Relaxed surfaces of SnTa2O6 (C2/c)

Miller indices refer to the conventional cell with roughly a = 17.3 Å, b = 4.9 Å, c = 5.6 Å, beta = 91.4°. A slab's termination, or an adsorbate's site, needn't be the most stable one. Unless it was free, the lattice is the bulk crystal's, which may come from another functional.

A (100) slab (24 O, 4 Sn and 8 Ta atoms), relaxed in r2SCAN:
36
Lattice="4.8704 0 0 0 5.5552 0 0 0 32.1589" pbc="T T F"
Sn 1.396 1.603 7.913
O 0.458 3.299 8.706
O 4.68 0.621 8.806
O 2.526 2.186 9.791
O 2.318 5.076 9.875
Ta 3.751 0.811 10.371
Ta 1.189 3.665 10.351
O 4.608 4.683 11.228
O 0.263 1.93 11.258
O 2.209 3.46 12.244
O 2.721 0.7 12.3
Ta 1.263 1.756 13.131
Ta 3.622 4.533 13.16
O 0.181 0.299 13.589
O 4.729 3.096 13.61
O 2.061 2.095 14.812
O 2.808 4.851 14.817
Sn 3.558 1.203 16.086
Sn 1.312 3.94 16.073
O 2.062 0.292 17.342
O 2.81 3.049 17.347
O 0.141 2.047 18.549
O 4.69 4.844 18.57
Ta 1.248 0.61 18.999
Ta 3.608 3.388 19.028
O 2.662 1.684 19.915
O 2.149 4.444 19.859
O 0.263 0.46 20.931
O 4.607 3.213 20.901
Ta 3.682 1.478 21.808
Ta 1.119 4.332 21.788
O 2.553 0.068 22.284
O 2.344 2.957 22.368
O 0.191 4.522 23.353
O 4.412 1.844 23.453
Sn 3.475 3.54 24.246

A (110) slab (36 O, 6 Sn and 12 Ta atoms), relaxed in r2SCAN:
54
Lattice="5.5552 0 0 -0.206 8.9665 0 0 0 28.8973" pbc="T T F"
O 4.176 4.703 6.737
Sn 2.61 6.281 7.211
O 4.709 1.889 7.96
O 3.171 8.2 8.095
Ta 4.199 3.706 8.262
O 2.473 2.521 8.722
O 2.842 5.023 8.927
Ta 3.589 0.756 9.103
O 0.19 4.294 9.196
Ta 1.761 3.769 10.218
O 5 0.377 10.263
O 2.224 0.443 10.484
O 3.607 3.069 10.805
Sn 3.991 6.586 11.05
O 0.723 2.618 11.368
O 2.023 5.229 11.384
Ta 0.804 0.486 11.715
O 0.338 7.641 12.069
O 4.887 5.052 12.263
Ta 4.52 3.201 12.506
O 4.648 1.108 12.819
O 3.082 7.475 12.771
Sn 1.181 6 13.199
O 1.857 0.914 13.38
O 3.036 3.313 13.619
O 0.293 3.226 14.001
Ta 3.391 8.841 14.007
Ta 1.752 2.478 14.891
O 4.85 8.093 14.896
O 2.107 8.006 15.279
O 3.493 1.438 15.517
Sn 3.962 5.319 15.698
O 0.701 1.244 16.078
O 2.061 3.844 16.126
Ta 0.623 8.118 16.391
O 0.256 6.267 16.634
O 4.806 3.678 16.828
Ta 4.545 1.867 17.182
O 3.12 6.09 17.513
O 4.42 8.701 17.529
Sn 1.152 4.733 17.848
O 1.536 8.25 18.092
O 3.126 1.909 18.413
O 0.349 1.976 18.634
Ta 3.382 7.55 18.68
O 4.953 7.026 19.701
Ta 1.761 1.597 19.794
O 2.302 6.296 19.971
O 2.67 8.798 20.175
Ta 0.944 7.613 20.635
O 1.972 3.119 20.802
O 0.64 0.463 20.937
Sn 2.534 5.038 21.687
O 0.967 6.616 22.16

A (001) slab (48 O, 8 Sn and 16 Ta atoms), relaxed in r2SCAN:
72
Lattice="8.9688 0 0 -2.6449 9.375 0 0 0 25.2093" pbc="T T F"
O 5.319 2.772 6.629
O 4.76 8.391 7.385
O 2.493 3.115 7.597
O -0.22 7.247 7.679
O 3.495 0.604 7.757
O 2.832 5.953 7.837
Sn -1.357 5.513 7.916
Ta 4.341 2.344 7.987
Sn 8.291 0.74 8.309
Ta 3.807 7.372 8.568
O 0.275 4.665 8.791
Ta 2.127 4.4 8.869
Ta 0.213 8.576 8.857
O 5.712 1.626 9.24
O 4.175 3.934 9.242
O 2.311 8.372 9.217
O -1.563 9.164 9.265
O 5.096 6.45 9.534
O 4.739 9.09 10.061
O 1.897 3.007 10.342
O 0.279 7.37 10.424
O 6.587 4.599 10.578
O 2.615 5.613 10.561
Ta 5.618 0.372 10.701
O 3.627 0.728 10.683
Ta 4.795 4.943 10.845
Sn 6.605 8.268 11.233
Sn -0.886 3.457 11.427
Ta 2.56 1.986 11.742
Ta 1.314 6.562 11.789
O 4.202 3.38 11.928
O 2.79 8.086 11.892
O 1.084 0.827 12.058
O 6.089 1.507 12.103
O 0.077 5.192 12.183
O 4.819 6.226 12.249
O 0.444 7.779 13.087
O 1.819 3.123 13.232
O 5.186 8.813 13.153
O 6.824 3.804 13.278
O 3.706 1.251 13.407
O 2.473 5.919 13.443
Ta 3.949 7.444 13.546
Ta 5.348 2.644 13.594
Sn -0.175 1.174 13.909
Sn -1.342 5.737 14.103
Ta 0.468 9.063 14.491
Ta 2.29 4.258 14.635
O 4.281 3.903 14.652
O 1.32 0.032 14.757
O 2.648 8.393 14.774
O 4.984 6.635 14.912
O 6.01 1.624 14.994
O 0.524 4.916 15.275
O 0.167 7.556 15.801
O 3.733 0.697 16.094
O 2.196 3.005 16.095
O 6.826 4.842 16.07
O 2.952 5.633 16.118
Ta 5.781 0.231 16.467
Ta 5.05 5.429 16.479
O 4.988 9.341 16.545
Ta 1.456 6.634 16.767
Sn -0.383 3.891 17.026
Ta 3.567 2.286 17.349
Sn -2.349 8.492 17.42
O 2.431 8.053 17.499
O 4.413 4.027 17.579
O 5.415 1.516 17.739
O 5.483 6.759 17.657
O 0.503 5.615 17.951
O 2.588 1.859 18.707

A (31-1) slab (48 O, 8 Sn and 16 Ta atoms), relaxed in r2SCAN:
72
Lattice="7.3879 0 0 2.4168 10.1573 0 0 0 27.0641" pbc="T T F"
O 2.337 0.342 7.701
O 3.626 2.635 7.749
O 8.14 4.979 7.854
O 5.912 0.225 8.011
O 7.559 2.217 8.136
Ta 0.641 0.339 8.529
Ta 4.171 0.73 8.482
Sn 4.775 7.264 8.705
O 3.096 8.573 8.714
O 5.569 4.297 8.818
O 3.203 5.681 8.84
Sn 8.682 6.783 8.825
Ta 7.404 3.835 9.065
Ta 3.727 3.833 9.158
O 6.247 9.511 9.692
O 4.478 1.971 9.89
O 1.914 3.358 10
O 1.077 0.776 10.265
O 7.621 5.41 10.46
O 4.907 7 10.829
O 6.843 2.816 10.958
O 4.346 4.15 11.198
Ta 1.39 2.321 11.702
Ta 5.156 2.27 11.807
Sn 5.988 9.215 11.771
O 5.419 0.395 11.918
O 2.418 6.161 11.878
O 7.57 7.75 12.015
O 3.17 1.928 12.113
Sn 9.569 9.244 12.061
Ta 4.243 5.885 12.162
Ta 7.862 5.929 12.261
O 1.234 3.933 12.8
O 0.592 1.065 12.887
O 6.115 5.406 13.03
O 4.319 7.345 13.509
O 5.486 2.813 13.556
O 3.689 4.752 14.034
O 9.213 9.092 14.177
O 8.571 6.224 14.264
Ta 1.943 4.228 14.803
Ta 5.562 4.272 14.902
Sn 0.236 0.914 15.003
O 2.235 2.408 15.05
O 6.635 8.229 14.951
O 4.386 9.763 15.146
O 7.387 3.996 15.187
Sn 3.817 0.942 15.293
Ta 4.649 7.888 15.257
Ta 8.415 7.836 15.362
O 5.459 6.008 15.866
O 2.962 7.342 16.106
O 4.898 3.157 16.235
O 2.184 4.747 16.604
O 8.727 9.382 16.799
O 7.891 6.799 17.064
O 5.326 8.186 17.175
O 3.557 0.646 17.372
Ta 6.078 6.325 17.906
Ta 2.401 6.322 17.999
Sn 1.123 3.374 18.239
O 6.602 4.476 18.224
O 4.236 5.861 18.246
O 6.709 1.584 18.35
Sn 5.029 2.893 18.36
Ta 9.164 9.818 18.535
Ta 5.634 9.428 18.582
O 2.245 7.94 18.928
O 3.893 9.932 19.053
O 1.664 5.178 19.21
O 6.179 7.523 19.315
O 7.467 9.816 19.363

A (11-1) slab (36 O, 6 Sn and 12 Ta atoms), relaxed in r2SCAN with the first 20 atoms held:
54
Lattice="7.3879 0 0 -1.7603 8.7944 0 0 0 27.4287" pbc="T T F"
O 4.806 1.949 11.708
O 1.788 8.258 12.128
O -0.802 7.088 12.548
O 5.378 4.693 12.617
O 2.358 3.414 12.792
Ta 1.004 6.688 12.815
Ta 4.656 6.698 12.862
O 4.39 8.498 13.35
O 2.906 5.954 13.461
Sn 4.486 1.044 13.639
Sn 0.657 1.074 13.79
O 0.477 4.958 13.968
O 6.381 2.414 14.079
Ta 2.379 4.224 14.614
Ta 6.115 4.215 14.566
O 1.025 7.498 14.637
O 5.393 6.219 14.812
O 4.185 3.825 14.881
O 1.595 2.655 15.301
O 0.338 0.169 15.721
O 0.061 5.949 7.379
Sn -0.594 7.953 7.528
O 5.052 7.073 8.225
O 2.535 6.075 8.769
Ta 0.619 5.631 9.096
O 1.235 3.839 9.158
Ta 4.264 5.926 9.402
O 0.303 7.573 9.486
O 6.057 4.906 9.676
Sn 3.646 0.156 10.093
O 3.772 4.069 10.267
O 2.229 1.584 10.544
Ta 1.878 3.324 10.922
O 4.221 6.851 11.025
Ta 5.56 3.529 11.154
O 1.209 5.514 11.24
O -0.051 3.011 11.295
O 3.434 7.901 16.133
O 2.174 5.398 16.189
Ta 5.211 7.384 16.274
O 6.55 4.062 16.404
Ta 1.505 7.588 16.507
O 2.914 0.534 16.885
O -0.389 6.843 17.162
Sn 1.498 1.962 17.336
O 4.714 6.007 17.753
O 3.081 3.339 17.943
Ta -0.881 4.986 18.026
Ta 2.764 5.281 18.333
O 2.148 7.073 18.271
O 0.848 4.837 18.66
O 5.719 3.84 19.204
Sn 3.977 2.959 19.901
O 3.323 4.963 20.05

A (112) slab (60 O, 10 Sn and 20 Ta atoms), relaxed in r2SCAN:
90
Lattice="8.9688 0 0 -2.5173 10.9274 0 0 0 26.8882" pbc="T T F"
Sn 7.09 3.905 6.991
O 0.071 3.365 7.444
O 6.033 2.252 7.595
O 0.703 10.926 7.564
O 3.118 2.624 7.844
O -1.708 9.344 8.109
Ta 4.524 1.262 8.183
Sn 6.383 7.38 8.179
O 3.07 10.482 8.446
O 0.138 6.168 8.453
Ta 1.391 2.911 8.645
O 1.146 1.077 8.743
O 4.814 5.461 8.771
Ta -0.462 10.292 8.964
O 4.764 8.308 9.204
O 0.963 8.887 9.372
Ta 3.039 8.942 9.525
O 2.261 4.248 9.86
O 4.151 1.229 9.987
Ta 0.373 6.97 9.988
O 2.507 6.97 9.965
O -1.503 7.544 10.122
Ta 3.881 5.458 10.277
O 0.205 2.873 10.353
Sn 7.983 0.999 10.612
O -0.825 10.571 10.89
O 4.622 3.748 10.984
O 0.244 5.527 11.227
O 3.201 9.577 11.221
O 5.11 6.354 11.462
Sn 6.061 8.247 11.596
Ta 1.233 3.95 11.706
O 6.308 1.624 11.838
Ta 4.483 2.063 11.771
O 2.379 2.248 11.928
O 0.891 8.215 12.243
O 2.672 5.089 12.387
O 3.85 0.182 12.589
O -0.103 0.89 12.573
Ta 1.75 0.379 12.703
Sn 6.416 5.052 12.804
O 7.303 7.047 13.008
Ta 2.376 9.454 13.08
O 0.237 3.676 13.269
O 3.264 7.691 13.358
O -1.034 9.641 13.53
O 4.509 2.728 13.619
Ta -0.147 7.877 13.808
O 3.895 10.285 13.88
Sn 7.299 1.352 14.084
Ta 2.996 6.025 14.185
O 4.849 5.514 14.315
O 0.897 6.222 14.299
O 2.074 1.315 14.501
O 1.338 9.117 14.645
O 2.367 4.156 14.96
O 7.408 4.78 15.05
Ta 0.263 4.341 15.117
Ta 3.513 2.454 15.182
Sn 5.137 9.084 15.292
O 8.605 0.05 15.426
O 4.502 0.877 15.661
O -0.972 7.755 15.668
O 0.125 2.656 15.904
O 3.054 6.76 15.999
Sn 5.732 5.405 16.276
O 4.541 3.531 16.535
Ta 0.865 0.946 16.612
O 3.732 9.787 16.767
O 0.595 5.175 16.901
O -0.278 10.361 16.923
Ta 1.856 10.361 16.9
O 2.486 2.156 17.028
Ta -0.81 8.39 17.363
O 1.266 8.444 17.517
O 6.434 9.023 17.684
Ta 2.691 7.039 17.924
O -0.067 0.943 18.117
O 3.6 5.326 18.145
Ta 3.355 3.492 18.243
O 4.608 0.236 18.436
O -0.84 6.85 18.443
Ta 0.222 5.142 18.705
Sn 4.815 9.952 18.709
O 3.937 7.988 18.779
O 1.629 3.78 19.044
O 7.683 4.152 19.293
O 1.526 6.406 19.324
O 4.676 3.039 19.444
Sn 6.625 2.499 19.897

A (111) slab (36 O, 6 Sn and 12 Ta atoms), relaxed in r2SCAN:
54
Lattice="7.3879 0 0 1.4505 8.8508 0 0 0 25.8381" pbc="T T F"
O 4.165 5.058 7.276
Sn 2.036 7.641 7.584
O 5.358 2.536 8.183
O 7.904 8.705 8.485
Ta 4.705 4.271 8.722
O 6.683 4.738 8.686
O 1.829 5.9 8.863
O 2.801 3.235 9.07
O 0.533 2.24 9.218
Ta 0.977 4.253 9.238
O 3.135 8.508 9.307
Ta 6.012 1.317 9.525
O 4.099 0.836 9.732
Ta 2.341 1.383 9.775
O 4.474 5.709 10.119
O 5.455 3.035 10.776
Sn 2.847 6.792 10.833
O 0.961 4.396 11.083
Sn 6.307 6.665 11.097
O 6.556 0.583 11.244
O 2.129 1.69 11.613
O 4.647 7.873 11.903
O 3.309 3.944 12.491
Ta 5.172 3.499 12.614
O 5.927 5.219 12.621
Ta 1.42 3.546 12.774
O 4.597 1.379 12.908
O 7.141 2.589 12.93
Ta 2.929 0.422 13.064
Ta 6.566 0.469 13.224
O 7.261 7.599 13.217
O 1.04 0.023 13.347
O 1.153 4.945 13.935
O 2.221 2.277 14.225
O 5.182 3.385 14.594
Sn 6.88 6.153 14.741
O 4.838 8.422 14.755
Sn 2.953 6.026 15.005
O 6.282 0.932 15.062
O 1.326 7.109 15.719
Ta 2.008 2.584 16.063
O 7.638 3.131 16.106
Ta 5.725 2.651 16.313
O 2.665 4.31 16.531
O 3.816 1.728 16.62
Ta 4.823 8.565 16.601
O 1.548 0.733 16.768
O 3.97 6.918 16.975
Ta 8.482 8.547 17.116
O 6.505 8.081 17.152
O 5.284 4.114 17.353
O 6.379 1.431 17.655
Sn 3.764 5.178 18.254
O 1.635 7.76 18.562

A (211) slab (84 O, 14 Sn and 28 Ta atoms), relaxed in r2SCAN:
126
Lattice="7.3879 0 0 -1.276 18.8565 0 0 0 27.8362" pbc="T T F"
O 5.683 11.288 7.228
O 0.521 5.93 7.329
O 6.727 8.62 7.555
Sn 2.615 3.674 8.056
Ta 0.023 7.085 8.524
Ta 6.039 10.147 8.467
O 5.416 6.676 8.711
O 1.882 8.116 8.708
O 4.137 9.196 8.66
O 3.093 11.75 8.678
O 0.574 10.646 8.789
O 5.169 16.235 9.05
O 4.142 2.759 9.138
O 2.882 5.545 9.079
Ta 3.719 7.262 9.14
Ta 2.307 10.134 9.097
O 5.242 0.072 9.378
Sn -0.305 13.898 9.801
O 1.536 3.122 9.931
Sn 3.412 13.371 9.864
O 0.227 5.979 10.213
O 5.604 11.34 10.168
O 2.676 0.576 10.325
O 6.724 8.678 10.297
O 2.65 16.867 10.299
Ta 4.629 17.359 10.272
Ta 4.583 1.546 10.447
O -0.864 18.424 10.393
O 6.498 2.052 10.559
Ta 0.87 1.531 10.715
O 0.112 15.796 10.724
O 1.465 12.924 10.778
Ta 0.973 17.474 10.757
O 3.673 7.554 10.965
O 2.449 10.142 10.961
Sn 1.878 5.082 11.117
Sn 5.785 5.233 11.248
O 6.241 13.439 11.76
O 4.831 16.229 11.919
O 5.149 0.091 12.018
O 4.033 2.589 11.993
Ta 5.541 11.638 11.985
O 3.699 12.25 11.965
Ta -0.532 8.608 12.116
O 0.026 10.804 12.197
O 0.011 4.235 12.35
O 4.989 9.662 12.291
Ta 1.745 11.759 12.307
O 1.334 8.188 12.35
O 6.112 6.954 12.515
Ta 3.169 8.764 12.478
O 1.085 1.586 12.577
O 1.006 17.711 12.59
Sn -0.936 15.339 12.907
Sn 3.007 15.525 13.076
O 4.771 4.77 13.566
O 2.569 10.297 13.608
O 1.38 12.903 13.653
O 5.992 2.138 13.784
Ta 0.278 3.103 13.76
O 3.549 7.57 13.836
Ta 5.436 0.026 13.915
Ta 4.024 3.086 13.921
O 6.019 18.416 13.87
O 2.166 3.552 13.966
O 4.635 14.398 14
Ta 1.794 0.009 14.077
O 3.468 0.974 14.052
O -0.584 9.065 14.183
O 5.615 11.671 14.228
O 3.413 17.198 14.27
Sn 5.177 6.443 14.76
Sn 1.733 6.629 14.929
O -0.209 4.257 15.247
O 0.987 1.525 15.259
O 2.073 15.014 15.321
Ta 5.016 13.204 15.358
Ta 6.44 10.209 15.529
O 3.195 12.306 15.545
O -0.538 13.78 15.486
O 0.786 17.733 15.487
O 0.77 11.164 15.64
Ta 1.328 13.36 15.72
O 5.427 0.522 15.843
O 4.311 3.021 15.819
O 3.353 5.739 15.917
O 4.485 9.718 15.871
Ta 2.644 10.33 15.851
O 1.943 8.529 16.076
Sn 2.4 16.735 16.588
Sn -1.082 16.886 16.719
O 5.735 11.826 16.875
O 4.512 14.414 16.871
Ta 1.202 1.581 17.122
Ta -0.176 4.494 17.079
O 0.684 6.172 17.112
O 6.719 9.044 17.058
O 2.962 1.06 17.277
Ta 4.877 1.566 17.389
O 1.66 3.544 17.443
O 6.785 2.536 17.512
O 5.535 5.101 17.537
O 1.46 13.29 17.539
Ta 3.555 4.609 17.564
O 0.57 15.989 17.623
O 2.58 10.628 17.669
O -0.74 18.846 17.905
Sn 1.101 8.07 18.035
Sn 4.773 8.597 17.972
O 4.218 3.039 18.458
O 5.318 0.352 18.699
Ta 5.877 11.834 18.739
Ta 4.465 14.706 18.696
O 3.015 5.733 18.786
O 5.302 16.423 18.757
O 0.223 11.322 19.047
O 6.302 13.852 19.129
O 2.768 15.292 19.125
O 5.091 10.218 19.159
O 4.047 12.772 19.176
Ta 0.773 14.883 19.312
Ta 2.145 11.821 19.369
Sn 5.569 18.294 19.781
O 1.457 13.348 20.282
O 0.275 16.038 20.507
O 2.501 10.68 20.609
